Relaxed crystal structures

HgAu2GeSeS3 (Cm), relaxed in r2SCAN:
{"group": "Cm", "cell": {"a": 8.507, "b": 7.804, "c": 7.327, "beta": 126.64}, "sites": [["Au", "4b", 0, 0.1935, 0], ["Hg", "2a", 0.3193, 0, 0.5067], ["Ge", "2a", 0.8866, 0, 0.5142], ["Se", "2a", 0.2343, 0, 0.7871], ["S", "2a", 0.7633, 0, 0.7155], ["S", "4b", 0.318, 0.2679, 0.2945]]}

Ag2HgGeTeS3 (Cm), relaxed in r2SCAN:
{"group": "Cm", "cell": {"a": 8.341, "b": 8.053, "c": 7.189, "beta": 124.18}, "sites": [["Ag", "4b", 0, 0.2053, 0], ["Hg", "2a", 0.4579, 0, 0.4795], ["Ge", "2a", 0.9474, 0, 0.4606], ["Te", "2a", 0.3213, 0, 0.7496], ["S", "2a", 0.8346, 0, 0.6778], ["S", "4b", 0.3567, 0.2764, 0.2349]]}
